Relaxed structures from a DFT study of Ni on Te's site in free-standing monolayer 2H-MoTe2

They can include metastable forms and reference structures, such as a clean host or a free molecule. Learned potentials proposed many of the starting structures, and made any amorphous part.

A slab (Mo36NiTe71, charge +1, net moment 3 μB), relaxed in r2SCAN+rVV10:
108
Lattice="21.2375 0 0 -10.6187 18.3922 0 0 0 20" pbc="T T F"
Te -0.019 2.033 8.146
Te -1.785 5.168 8.127
Te -8.803 17.328 8.127
Te 17.68 2.04 8.189
Te 3.519 2.057 8.211
Te 1.771 5.086 8.208
Te 15.927 5.118 8.249
Te 10.626 14.299 8.247
Te 5.3 17.366 8.248
Te 8.834 17.356 8.184
Te 7.069 2.057 8.273
Te 10.614 2.051 8.276
Te 14.154 2.054 8.265
Te 5.301 5.104 8.266
Te 8.844 5.112 8.281
Te 12.382 5.113 8.276
Te -3.549 8.19 8.251
Te 0.006 8.184 8.251
Te 3.545 8.159 8.271
Te 7.079 8.168 8.28
Te 10.615 8.172 8.274
Te 14.152 8.178 8.265
Te -5.307 11.241 8.262
Te -1.766 11.246 8.259
Te 1.777 11.241 8.266
Te 5.312 11.232 8.274
Te 8.849 11.232 8.274
Te 12.389 11.232 8.265
Te -7.07 14.289 8.251
Te -3.532 14.306 8.26
Te 0.006 14.309 8.269
Te 3.545 14.303 8.271
Te 7.085 14.296 8.263
Te -5.297 17.372 8.251
Te -1.765 17.377 8.267
Te 1.771 17.377 8.272
Mo -1.779 3.176 9.917
Mo -10.533 18.325 9.914
Mo 3.496 0.01 10.004
Mo 17.715 0.008 10.013
Mo 1.712 3.038 9.994
Mo 15.959 3.074 10.034
Mo -3.507 6.12 10.024
Mo -0.014 6.087 10.003
Mo -1.773 9.192 10.046
Mo -5.315 15.328 10.046
Mo 8.871 15.35 10.032
Mo -8.843 15.361 10.023
Mo 7.074 0.008 10.057
Mo 10.619 0.008 10.069
Mo 14.175 0.008 10.057
Mo 5.261 3.063 10.055
Mo 8.84 3.069 10.074
Mo 12.391 3.069 10.069
Mo 3.511 6.09 10.054
Mo 7.063 6.122 10.074
Mo 10.615 6.136 10.075
Mo 14.167 6.135 10.059
Mo -5.312 9.198 10.058
Mo 1.773 9.188 10.056
Mo 5.308 9.187 10.072
Mo 8.851 9.191 10.074
Mo 12.385 9.194 10.068
Mo -7.079 12.259 10.058
Mo -3.538 12.263 10.058
Mo 0.004 12.26 10.06
Mo 3.546 12.258 10.067
Mo 7.082 12.261 10.067
Mo 10.625 12.267 10.057
Mo -1.769 15.331 10.061
Mo 1.777 15.331 10.065
Mo 5.324 15.337 10.056
Ni -0.145 1.957 11.248
Te 3.438 2.027 11.824
Te 14.193 2.057 11.846
Te 17.799 2.064 11.79
Te 1.703 5.032 11.826
Te -1.732 5.074 11.832
Te 15.957 5.111 11.833
Te -0.002 8.138 11.82
Te -3.532 8.157 11.836
Te -1.768 11.232 11.85
Te -7.092 14.321 11.836
Te 7.107 14.328 11.844
Te 10.633 14.329 11.831
Te -8.863 17.421 11.829
Te -5.341 17.387 11.822
Te 5.341 17.388 11.84
Te 8.916 17.445 11.791
Te 7.045 2.047 11.853
Te 10.618 2.048 11.867
Te 5.282 5.094 11.863
Te 8.842 5.109 11.871
Te 12.398 5.113 11.862
Te 3.525 8.144 11.852
Te 7.075 8.169 11.87
Te 10.621 8.176 11.873
Te 14.163 8.175 11.86
Te -5.307 11.242 11.855
Te 1.771 11.231 11.857
Te 5.313 11.237 11.865
Te 8.856 11.246 11.861
Te 12.39 11.244 11.859
Te -3.546 14.311 11.85
Te 0.002 14.306 11.856
Te 3.554 14.311 11.856
Te -1.777 17.376 11.858
Te 1.782 17.38 11.857

A slab (Mo36NiTe71, charge +1, net moment 1 μB), relaxed in r2SCAN+rVV10:
108
Lattice="21.2375 0 0 -10.6187 18.3922 0 0 0 20" pbc="T T F"
Te -1.801 5.254 8.069
Te -8.739 17.271 8.069
Te 3.489 2.051 8.257
Te 7.063 2.056 8.299
Te 10.609 2.055 8.315
Te 14.163 2.06 8.306
Te 17.676 2.065 8.283
Te 1.751 5.062 8.257
Te 5.283 5.094 8.327
Te 8.831 5.109 8.314
Te 12.374 5.109 8.31
Te 15.917 5.129 8.288
Te -3.559 8.226 8.263
Te 0.013 8.187 8.298
Te 3.542 8.155 8.299
Te 7.069 8.159 8.314
Te 10.601 8.164 8.311
Te 14.139 8.181 8.283
Te -5.3 11.245 8.282
Te 1.786 11.248 8.292
Te 5.314 11.226 8.315
Te 8.841 11.228 8.31
Te 12.384 11.22 8.283
Te -1.754 11.26 8.273
Te -7.044 14.263 8.263
Te -3.514 14.309 8.273
Te 0.02 14.317 8.298
Te 3.561 14.309 8.313
Te 7.095 14.301 8.306
Te 10.63 14.286 8.288
Te 8.857 17.341 8.282
Te -5.293 17.376 8.298
Te -1.755 17.381 8.292
Te 1.784 17.387 8.313
Te 5.303 17.367 8.256
Te -0.092 1.99 8.392
Mo 1.701 3.026 10.034
Mo -1.844 3.419 9.965
Mo -0.051 6.059 10.033
Mo -3.5 6.164 10.043
Mo -8.8 15.345 10.043
Mo -10.35 18.151 9.965
Mo -7.168 18.385 10.033
Mo 7.095 0.018 10.087
Mo 10.62 0.009 10.102
Mo 14.202 0.007 10.098
Mo 5.256 3.025 10.098
Mo 8.824 3.071 10.109
Mo 12.39 3.066 10.107
Mo 15.946 3.093 10.078
Mo 3.477 6.105 10.098
Mo 7.062 6.121 10.114
Mo 10.605 6.125 10.11
Mo 14.153 6.151 10.088
Mo -1.785 9.218 10.064
Mo 1.793 9.201 10.087
Mo 5.301 9.173 10.109
Mo 8.836 9.187 10.11
Mo 12.381 9.192 10.094
Mo 15.912 9.204 10.076
Mo 10.634 12.247 10.088
Mo 14.157 12.244 10.076
Mo -3.523 12.271 10.075
Mo 0.01 12.262 10.085
Mo 3.548 12.259 10.102
Mo 7.081 12.263 10.107
Mo -5.298 15.303 10.064
Mo -1.764 15.335 10.085
Mo 1.786 15.336 10.099
Mo 8.881 15.329 10.078
Mo 5.337 15.362 10.098
Mo 7.015 18.355 10.091
Ni 19.799 1.213 10.62
Te -0.005 8.146 11.826
Te -5.337 17.381 11.826
Te 3.416 2.009 11.86
Te 7.045 2.038 11.898
Te 10.611 2.049 11.9
Te 14.192 2.061 11.887
Te 17.792 2.114 11.892
Te 1.678 5.02 11.86
Te 5.264 5.083 11.884
Te 8.833 5.105 11.911
Te 12.393 5.116 11.897
Te 15.957 5.146 11.854
Te -1.775 5.186 11.929
Te 3.517 8.148 11.898
Te -3.545 8.196 11.859
Te 7.068 8.163 11.911
Te 10.614 8.172 11.9
Te 14.156 8.185 11.89
Te -5.299 11.246 11.87
Te -1.763 11.244 11.877
Te 1.771 11.239 11.891
Te 5.31 11.231 11.899
Te 8.857 11.24 11.897
Te 12.397 11.233 11.89
Te -7.063 14.29 11.859
Te -3.533 14.309 11.877
Te 0.008 14.31 11.882
Te 3.561 14.313 11.888
Te 7.111 14.326 11.887
Te 10.665 14.312 11.854
Te -8.786 17.327 11.929
Te -1.77 17.372 11.891
Te 1.787 17.386 11.888
Te 5.313 17.373 11.931
Te 8.957 17.417 11.892

A slab (Mo36NiTe71, charge +1, net moment 5 μB), relaxed in r2SCAN+rVV10:
108
Lattice="21.2375 0 0 -10.6187 18.3922 0 0 0 20" pbc="T T F"
Te 0.001 2.045 8.139
Te 3.574 2.023 8.166
Te 7.086 2.046 8.249
Te 17.664 2.025 8.174
Te -1.772 5.148 8.163
Te 1.77 5.15 8.16
Te 5.31 5.11 8.243
Te 15.929 5.11 8.241
Te 0.001 8.2 8.238
Te 10.619 14.308 8.238
Te -8.819 17.349 8.172
Te 8.818 17.35 8.177
Te -5.285 17.359 8.235
Te 5.285 17.358 8.232
Te 10.619 2.046 8.263
Te 14.151 2.044 8.251
Te 8.85 5.108 8.265
Te 12.386 5.109 8.266
Te -3.549 8.18 8.254
Te 3.547 8.18 8.25
Te 7.079 8.175 8.263
Te 10.619 8.175 8.271
Te 14.156 8.173 8.264
Te -5.311 11.24 8.265
Te -1.771 11.246 8.256
Te 1.77 11.247 8.256
Te 5.311 11.24 8.264
Te 8.851 11.238 8.267
Te 12.385 11.239 8.266
Te -7.077 14.296 8.256
Te -3.536 14.3 8.257
Te 0 14.307 8.262
Te 3.535 14.299 8.258
Te 7.075 14.298 8.255
Te -1.763 17.368 8.258
Te 1.762 17.369 8.258
Mo 1.81 3.094 9.915
Mo 19.435 3.094 9.923
Mo 10.622 18.358 9.932
Mo 7.081 0.001 10.044
Mo 5.289 3.059 10.025
Mo 15.944 3.064 10.028
Mo -3.521 6.111 10.026
Mo -0.003 6.128 10
Mo 3.518 6.113 10.024
Mo -1.771 9.197 10.045
Mo 1.774 9.198 10.044
Mo -8.859 15.345 10.029
Mo -5.307 15.332 10.046
Mo 5.306 15.334 10.046
Mo 8.858 15.339 10.03
Mo -7.077 18.386 10.002
Mo 3.541 18.389 10.045
Mo 7.07 18.385 10.004
Mo 10.617 0.004 10.058
Mo 8.844 3.062 10.058
Mo 12.394 3.063 10.059
Mo 7.075 6.128 10.054
Mo 10.617 6.132 10.065
Mo 14.168 6.124 10.055
Mo 5.308 9.196 10.058
Mo 8.845 9.194 10.065
Mo 12.393 9.197 10.065
Mo 15.923 9.195 10.059
Mo -3.537 12.262 10.059
Mo -0.002 12.263 10.056
Mo 3.538 12.259 10.059
Mo 7.083 12.263 10.059
Mo 10.618 12.282 10.057
Mo 14.153 12.259 10.06
Mo -1.773 15.325 10.057
Mo 1.773 15.327 10.057
Ni 0.002 2.046 11.204
Te 3.461 2.038 11.794
Te 7.05 2.046 11.839
Te 14.185 2.044 11.84
Te 17.773 2.038 11.794
Te -1.724 5.047 11.803
Te 1.724 5.045 11.798
Te 5.282 5.095 11.829
Te 15.956 5.095 11.835
Te -3.53 8.149 11.835
Te 3.529 8.148 11.837
Te 0.001 8.154 11.822
Te -7.093 14.326 11.837
Te 7.091 14.327 11.839
Te 10.619 14.338 11.842
Te -8.879 17.438 11.802
Te -5.323 17.382 11.828
Te -1.776 17.373 11.85
Te 5.321 17.38 11.833
Te 8.879 17.437 11.798
Te 10.619 2.046 11.855
Te 8.84 5.104 11.856
Te 12.396 5.106 11.855
Te 7.071 8.167 11.858
Te 10.619 8.175 11.861
Te 14.164 8.166 11.858
Te -5.309 11.24 11.855
Te -1.769 11.232 11.852
Te 1.768 11.232 11.851
Te 5.31 11.24 11.855
Te 8.852 11.247 11.856
Te 12.383 11.248 11.857
Te -3.546 14.308 11.852
Te 0 14.306 11.853
Te 3.545 14.307 11.851
Te 1.774 17.375 11.85

A slab (Mo36NiTe71, charge +1, net moment 1 μB), relaxed in HSE06:
108
Lattice="21.0747 0 0 -10.5374 18.2512 0 0 0 20" pbc="T T F"
Te -1.788 5.213 8.069
Te -8.672 17.138 8.066
Te 3.453 2.035 8.261
Te 7.007 2.04 8.297
Te 10.525 2.038 8.313
Te 14.054 2.04 8.311
Te 17.546 2.046 8.309
Te 1.732 5.015 8.262
Te 5.241 5.054 8.324
Te 8.762 5.068 8.312
Te 12.279 5.067 8.311
Te 15.793 5.091 8.283
Te 0.013 8.124 8.297
Te 3.513 8.09 8.298
Te 7.014 8.095 8.312
Te 10.517 8.1 8.307
Te 14.029 8.117 8.283
Te -3.532 8.16 8.266
Te 5.271 11.137 8.313
Te 8.772 11.142 8.31
Te 12.288 11.132 8.282
Te -5.261 11.158 8.281
Te -1.742 11.173 8.273
Te 1.771 11.161 8.292
Te -6.993 14.154 8.266
Te -3.489 14.198 8.273
Te 0.018 14.205 8.299
Te 3.532 14.199 8.316
Te 7.038 14.193 8.311
Te 10.549 14.174 8.282
Te -5.251 17.242 8.296
Te -1.742 17.246 8.292
Te 5.258 17.231 8.256
Te 8.788 17.213 8.307
Te 1.769 17.252 8.316
Te -0.095 1.972 8.367
Mo 1.677 2.995 10.032
Mo -1.814 3.407 9.959
Mo -0.052 6.016 10.029
Mo -3.479 6.11 10.038
Mo -8.742 15.226 10.037
Mo -10.249 18.018 9.956
Mo -7.11 18.24 10.027
Mo 7.04 0.017 10.079
Mo 10.536 0.009 10.095
Mo 14.093 0.001 10.096
Mo 5.212 3.002 10.088
Mo 8.754 3.047 10.101
Mo 12.29 3.039 10.1
Mo 15.814 3.085 10.076
Mo 3.449 6.054 10.089
Mo 7.006 6.073 10.104
Mo 10.521 6.078 10.101
Mo 14.048 6.104 10.081
Mo -1.77 9.147 10.058
Mo 1.779 9.13 10.079
Mo 5.26 9.099 10.1
Mo 8.768 9.115 10.1
Mo 12.283 9.12 10.085
Mo 15.787 9.134 10.069
Mo 14.048 12.147 10.068
Mo -3.498 12.176 10.068
Mo 0.008 12.167 10.079
Mo 3.52 12.162 10.095
Mo 7.021 12.166 10.099
Mo 10.553 12.157 10.08
Mo -5.257 15.187 10.057
Mo -1.752 15.216 10.079
Mo 1.769 15.216 10.093
Mo 5.29 15.247 10.095
Mo 8.824 15.196 10.075
Mo 6.939 18.201 10.099
Ni 19.654 1.207 10.624
Te 3.389 1.991 11.846
Te 1.663 4.979 11.846
Te 15.831 5.113 11.849
Te -3.519 8.133 11.843
Te -0.004 8.086 11.814
Te -7.011 14.18 11.842
Te 10.587 14.196 11.848
Te -5.293 17.247 11.813
Te 6.988 2.022 11.882
Te 10.525 2.033 11.886
Te 14.078 2.044 11.874
Te 17.645 2.096 11.872
Te 5.222 5.043 11.869
Te 8.764 5.066 11.895
Te 12.296 5.076 11.879
Te -1.762 5.15 11.921
Te 3.489 8.082 11.882
Te 7.013 8.098 11.895
Te 10.53 8.108 11.885
Te 14.045 8.123 11.874
Te 5.267 11.14 11.885
Te 12.3 11.144 11.874
Te -5.261 11.159 11.856
Te -1.752 11.157 11.863
Te 1.756 11.151 11.876
Te 8.788 11.152 11.879
Te -3.508 14.198 11.862
Te 0.004 14.198 11.869
Te 3.529 14.199 11.875
Te 7.054 14.212 11.872
Te -8.715 17.193 11.92
Te -1.759 17.238 11.876
Te 1.768 17.25 11.875
Te 5.258 17.23 11.934
Te 8.883 17.276 11.871

A slab (Mo36NiTe71, charge +1, net moment 3 μB), relaxed in HSE06:
108
Lattice="21.0747 0 0 -10.5374 18.2512 0 0 0 20" pbc="T T F"
Te -1.772 5.118 8.131
Te -8.747 17.2 8.131
Te -0.012 2.021 8.154
Te 3.497 2.047 8.216
Te 17.546 2.022 8.216
Te 1.765 5.047 8.216
Te 5.243 17.223 8.237
Te 8.768 17.226 8.216
Te 7.021 2.04 8.272
Te 10.53 2.035 8.287
Te 14.046 2.037 8.276
Te 5.265 5.068 8.285
Te 8.779 5.074 8.289
Te 12.29 5.073 8.289
Te 15.805 5.08 8.26
Te -3.52 8.117 8.27
Te 0.008 8.111 8.272
Te 3.521 8.103 8.272
Te 7.027 8.108 8.289
Te 10.533 8.109 8.29
Te 14.042 8.115 8.278
Te 5.272 11.144 8.287
Te 8.782 11.149 8.289
Te 12.293 11.145 8.278
Te -5.27 11.153 8.281
Te -1.755 11.158 8.268
Te 1.762 11.154 8.276
Te -7.024 14.186 8.27
Te -3.508 14.195 8.268
Te 0.001 14.196 8.28
Te 3.515 14.191 8.281
Te 7.03 14.188 8.276
Te 10.545 14.19 8.26
Te -5.266 17.245 8.272
Te -1.753 17.242 8.276
Te 1.753 17.242 8.281
Mo -1.733 3.16 9.918
Mo -10.424 18.213 9.918
Mo 3.441 0.022 10.005
Mo 1.695 3.007 9.975
Mo 15.83 3.058 10.04
Mo -0.016 6.011 10.005
Mo -3.473 6.053 10.033
Mo 8.807 15.222 10.04
Mo -8.788 15.259 10.033
Mo 7 18.237 10.013
Mo 7.025 0.017 10.057
Mo 10.536 0.005 10.07
Mo 14.071 0 10.058
Mo 5.234 3.024 10.054
Mo 8.767 3.047 10.076
Mo 12.296 3.042 10.073
Mo 3.479 6.063 10.054
Mo 7.021 6.081 10.077
Mo 10.535 6.085 10.08
Mo 14.062 6.09 10.066
Mo -1.76 9.123 10.05
Mo 1.771 9.118 10.057
Mo 5.266 9.111 10.075
Mo 8.781 9.124 10.08
Mo 12.291 9.124 10.075
Mo 15.8 9.119 10.065
Mo -3.508 12.17 10.063
Mo 0 12.161 10.064
Mo 3.516 12.163 10.07
Mo 7.026 12.17 10.073
Mo 10.549 12.175 10.066
Mo 14.041 12.166 10.065
Mo -5.273 15.207 10.05
Mo -1.762 15.213 10.064
Mo 1.76 15.212 10.067
Mo 5.279 15.228 10.058
Ni -0.172 1.928 11.549
Te 3.412 2.019 11.81
Te 14.081 2.036 11.841
Te 17.66 2.038 11.771
Te -1.713 5.028 11.845
Te 1.698 4.987 11.81
Te 5.243 5.055 11.844
Te 15.835 5.071 11.836
Te -3.502 8.087 11.831
Te 0.003 8.064 11.804
Te -1.755 11.144 11.85
Te -5.267 11.155 11.849
Te -7.041 14.217 11.831
Te -3.521 14.201 11.85
Te -0.002 14.194 11.849
Te 3.523 14.2 11.85
Te 7.047 14.219 11.841
Te 10.553 14.22 11.837
Te 1.765 17.245 11.85
Te 5.281 17.245 11.85
Te -8.796 17.296 11.845
Te -5.308 17.263 11.805
Te 8.838 17.317 11.772
Te 6.995 2.03 11.855
Te 10.533 2.031 11.86
Te 8.775 5.069 11.869
Te 12.304 5.071 11.859
Te 3.499 8.085 11.855
Te 7.021 8.107 11.869
Te 10.537 8.112 11.869
Te 14.053 8.111 11.862
Te 1.756 11.143 11.852
Te 5.269 11.148 11.86
Te 8.787 11.162 11.859
Te 12.295 11.157 11.862
Te -1.766 17.242 11.852

A slab (Mo36NiTe71), relaxed in HSE06:
108
Lattice="21.0747 0 0 -10.5374 18.2512 0 0 0 20" pbc="T T F"
Te 0 2.028 8.134
Te 3.516 2.044 8.182
Te 17.559 2.044 8.182
Te -1.771 5.064 8.183
Te 1.771 5.065 8.182
Te -8.792 17.227 8.18
Te 8.791 17.228 8.18
Te 7.028 2.033 8.263
Te 10.537 2.032 8.294
Te 14.047 2.033 8.264
Te 5.267 5.069 8.281
Te 8.783 5.072 8.284
Te 12.292 5.072 8.284
Te 15.807 5.069 8.282
Te -3.518 8.111 8.265
Te 0 8.104 8.272
Te 3.517 8.111 8.265
Te 7.027 8.112 8.283
Te 10.537 8.112 8.3
Te 14.047 8.112 8.284
Te -5.272 11.152 8.295
Te -1.758 11.153 8.272
Te 1.758 11.153 8.271
Te 5.272 11.152 8.294
Te 8.782 11.152 8.283
Te 12.293 11.152 8.284
Te -7.027 14.191 8.264
Te -3.513 14.193 8.271
Te 0 14.195 8.287
Te 3.513 14.193 8.27
Te 7.027 14.191 8.263
Te 10.538 14.198 8.281
Te -5.274 17.241 8.271
Te -1.755 17.239 8.271
Te 1.755 17.239 8.271
Te 5.274 17.241 8.271
Mo 0 0.032 9.93
Mo -1.727 3.025 9.934
Mo 1.728 3.026 9.933
Mo 3.45 0.037 9.998
Mo 17.625 0.037 9.998
Mo 5.239 3.016 10.037
Mo 15.836 3.015 10.038
Mo 0 6.01 10
Mo -3.474 6.07 10.039
Mo 3.474 6.07 10.037
Mo -8.772 15.25 10.036
Mo 8.773 15.251 10.036
Mo 7.026 0.014 10.052
Mo 14.049 0.015 10.052
Mo 8.764 3.047 10.07
Mo 12.311 3.047 10.07
Mo 7.027 6.087 10.069
Mo 10.537 6.075 10.079
Mo 14.047 6.086 10.07
Mo -1.769 9.119 10.053
Mo 1.768 9.12 10.053
Mo 5.265 9.108 10.07
Mo 8.774 9.131 10.079
Mo 12.301 9.13 10.079
Mo 15.81 9.108 10.071
Mo -3.504 12.172 10.067
Mo 0 12.154 10.063
Mo 3.504 12.172 10.066
Mo 7.038 12.18 10.07
Mo 10.537 12.165 10.069
Mo 14.037 12.18 10.071
Mo -5.279 15.202 10.052
Mo -1.768 15.216 10.063
Mo 1.768 15.216 10.063
Mo 5.279 15.202 10.052
Mo 0 18.242 10.066
Ni 0.004 2.018 11.456
Te 3.408 2.03 11.796
Te 6.991 2.029 11.846
Te 10.537 2.028 11.846
Te 14.083 2.029 11.847
Te 17.667 2.029 11.797
Te -1.705 4.976 11.798
Te 1.704 4.976 11.798
Te 5.24 5.053 11.821
Te 15.835 5.053 11.822
Te -3.496 8.082 11.847
Te 0 8.054 11.8
Te 3.496 8.081 11.846
Te -5.268 11.154 11.846
Te 5.269 11.154 11.846
Te -7.043 14.225 11.846
Te 0 14.196 11.84
Te 7.043 14.226 11.845
Te 10.537 14.231 11.82
Te -8.835 17.329 11.796
Te -5.318 17.266 11.798
Te 5.318 17.266 11.798
Te 8.835 17.33 11.795
Te 8.773 5.067 11.865
Te 12.301 5.067 11.865
Te 7.018 8.107 11.865
Te 10.537 8.113 11.86
Te 14.057 8.107 11.866
Te -1.755 11.14 11.851
Te 1.755 11.14 11.851
Te 8.782 11.164 11.864
Te 12.292 11.164 11.864
Te -3.523 14.204 11.851
Te 3.523 14.204 11.851
Te -1.769 17.243 11.85
Te 1.769 17.243 11.85

A slab (Mo36NiTe71), relaxed in HSE06:
108
Lattice="21.0747 0 0 -10.5374 18.2512 0 0 0 20" pbc="T T F"
Te -1.783 5.176 8.105
Te -8.703 17.161 8.105
Te -0.079 1.983 8.18
Te 17.537 2.044 8.229
Te -3.524 8.16 8.242
Te -6.989 14.161 8.242
Te 8.783 17.207 8.229
Te 3.427 2.043 8.268
Te 6.99 2.036 8.305
Te 10.523 2.034 8.329
Te 14.046 2.037 8.309
Te 1.726 4.988 8.268
Te 5.23 5.048 8.321
Te 8.75 5.061 8.317
Te 12.268 5.065 8.301
Te 15.791 5.073 8.286
Te 0.01 8.125 8.279
Te 3.502 8.077 8.305
Te 7.002 8.089 8.318
Te 10.513 8.097 8.311
Te 14.032 8.113 8.274
Te 5.266 11.138 8.329
Te 8.764 11.134 8.301
Te 12.286 11.138 8.274
Te -5.26 11.158 8.276
Te -1.738 11.176 8.269
Te 1.774 11.16 8.299
Te -3.484 14.2 8.269
Te 0.026 14.21 8.309
Te 3.534 14.206 8.318
Te 7.03 14.188 8.31
Te 10.533 14.181 8.286
Te -5.252 17.239 8.279
Te -1.742 17.249 8.299
Te 1.777 17.251 8.318
Te 5.305 17.258 8.339
Mo -1.792 3.199 9.909
Mo -10.419 18.142 9.909
Mo 1.587 2.944 10.02
Mo -0.041 6.035 10.009
Mo -3.484 6.126 10.011
Mo -1.77 9.144 10.046
Mo -8.73 15.212 10.011
Mo -5.259 15.188 10.046
Mo -7.088 18.24 10.009
Mo 7.026 0.008 10.079
Mo 14.067 0.021 10.107
Mo 17.638 0.044 10.096
Mo 5.196 3.009 10.088
Mo 8.743 3.041 10.105
Mo 15.835 3.042 10.069
Mo 12.297 3.052 10.102
Mo 3.448 6.037 10.088
Mo 6.994 6.066 10.109
Mo 10.517 6.07 10.099
Mo 14.032 6.098 10.068
Mo 1.764 9.123 10.079
Mo 5.249 9.093 10.106
Mo 8.759 9.115 10.099
Mo 12.289 9.123 10.074
Mo 15.799 9.126 10.055
Mo 10.541 12.145 10.068
Mo -3.496 12.177 10.06
Mo 0.009 12.166 10.08
Mo 3.513 12.174 10.103
Mo 7.035 12.165 10.102
Mo 14.046 12.162 10.055
Mo -1.753 15.218 10.08
Mo 1.78 15.223 10.103
Mo 5.296 15.214 10.107
Mo 8.796 15.235 10.069
Mo 0.006 18.249 10.103
Ni 20.13 1.483 11.163
Te 3.344 1.984 11.827
Te 1.634 4.946 11.827
Te -1.759 5.08 11.814
Te 15.834 5.103 11.816
Te -3.511 8.118 11.834
Te -0.019 8.074 11.811
Te -5.264 11.156 11.838
Te -7.018 14.194 11.834
Te 10.58 14.203 11.816
Te -8.774 17.23 11.814
Te -5.311 17.24 11.811
Te 6.966 2.017 11.88
Te 10.525 2.033 11.881
Te 14.081 2.054 11.881
Te 17.655 2.092 11.876
Te 5.207 5.034 11.878
Te 8.756 5.062 11.895
Te 12.296 5.081 11.88
Te 3.473 8.066 11.88
Te 7.005 8.094 11.895
Te 10.533 8.109 11.873
Te 14.052 8.119 11.858
Te 1.752 11.144 11.876
Te 5.267 11.141 11.881
Te 8.792 11.15 11.881
Te -1.755 11.152 11.855
Te 12.301 11.152 11.858
Te -3.514 14.197 11.855
Te 0.005 14.198 11.867
Te 3.532 14.204 11.893
Te 7.063 14.209 11.881
Te -1.766 17.239 11.876
Te 1.773 17.25 11.893
Te 5.321 17.268 11.871
Te 8.883 17.286 11.877

A slab (Mo36NiTe71, net moment 2 μB), relaxed in HSE06:
108
Lattice="21.0747 0 0 -10.5374 18.2512 0 0 0 20" pbc="T T F"
Te -0.016 2.019 8.138
Te 3.494 2.044 8.209
Te 17.544 2.03 8.187
Te 1.761 5.046 8.209
Te -1.774 5.094 8.162
Te -8.769 17.209 8.162
Te 8.774 17.221 8.187
Te 7.015 2.033 8.269
Te 10.53 2.03 8.289
Te 14.04 2.031 8.259
Te 5.261 5.066 8.28
Te 8.775 5.07 8.284
Te 12.288 5.071 8.279
Te 15.804 5.072 8.272
Te -3.522 8.117 8.261
Te -0.003 8.111 8.267
Te 3.512 8.101 8.269
Te 7.022 8.107 8.284
Te 10.533 8.109 8.294
Te 14.043 8.112 8.277
Te 5.267 11.146 8.289
Te 8.779 11.148 8.279
Te 12.291 11.148 8.277
Te -5.274 11.15 8.288
Te -1.761 11.155 8.267
Te 1.754 11.151 8.27
Te -7.025 14.184 8.261
Te -3.513 14.19 8.267
Te -0.004 14.193 8.281
Te 3.507 14.189 8.268
Te 7.023 14.186 8.259
Te 10.538 14.193 8.273
Te -5.271 17.235 8.267
Te -1.76 17.237 8.27
Te 1.748 17.236 8.267
Te 5.26 17.232 8.258
Mo -1.737 3.081 9.914
Mo -10.494 18.249 9.914
Mo 3.455 0.022 10.001
Mo 14.044 0.007 10.047
Mo 17.594 0.019 9.997
Mo 1.686 3.001 9.961
Mo 5.232 3.025 10.047
Mo 15.824 3.024 10.03
Mo -0.01 6.023 10.001
Mo -3.475 6.076 10.031
Mo 3.479 6.06 10.047
Mo -1.771 9.123 10.049
Mo -8.769 15.246 10.032
Mo -5.278 15.198 10.049
Mo 5.272 15.201 10.047
Mo 8.775 15.234 10.03
Mo 7.021 0.008 10.053
Mo 8.761 3.045 10.069
Mo 12.302 3.045 10.065
Mo 7.019 6.08 10.071
Mo 10.533 6.075 10.075
Mo 14.045 6.088 10.062
Mo 1.761 9.118 10.053
Mo 5.261 9.106 10.069
Mo 8.771 9.126 10.075
Mo 12.297 9.127 10.073
Mo 15.804 9.111 10.065
Mo -3.509 12.17 10.063
Mo -0.004 12.155 10.06
Mo 3.502 12.168 10.063
Mo 7.032 12.174 10.065
Mo 10.538 12.161 10.062
Mo 14.036 12.173 10.065
Mo -1.769 15.212 10.06
Mo 1.761 15.212 10.059
Mo -0.005 18.242 10.063
Ni -0.059 1.994 11.606
Te 3.408 2.017 11.799
Te 6.99 2.025 11.846
Te 10.534 2.026 11.844
Te 14.078 2.027 11.838
Te 17.659 2.037 11.775
Te -1.713 4.999 11.808
Te 1.694 4.985 11.799
Te 5.24 5.053 11.837
Te 15.832 5.057 11.815
Te -3.502 8.086 11.84
Te -0.006 8.064 11.802
Te 3.493 8.083 11.846
Te -1.758 11.142 11.848
Te 1.751 11.141 11.849
Te -5.271 11.152 11.844
Te 5.265 11.152 11.844
Te -7.042 14.217 11.841
Te -3.524 14.2 11.848
Te -0.003 14.194 11.839
Te 3.518 14.2 11.846
Te 7.038 14.22 11.838
Te 10.539 14.225 11.815
Te -1.769 17.239 11.848
Te 1.763 17.24 11.846
Te -8.82 17.311 11.808
Te -5.313 17.256 11.802
Te 5.301 17.256 11.802
Te 8.837 17.317 11.775
Te 8.771 5.065 11.862
Te 12.3 5.065 11.858
Te 7.015 8.106 11.862
Te 10.535 8.11 11.857
Te 14.052 8.105 11.86
Te 8.781 11.161 11.858
Te 12.29 11.159 11.86
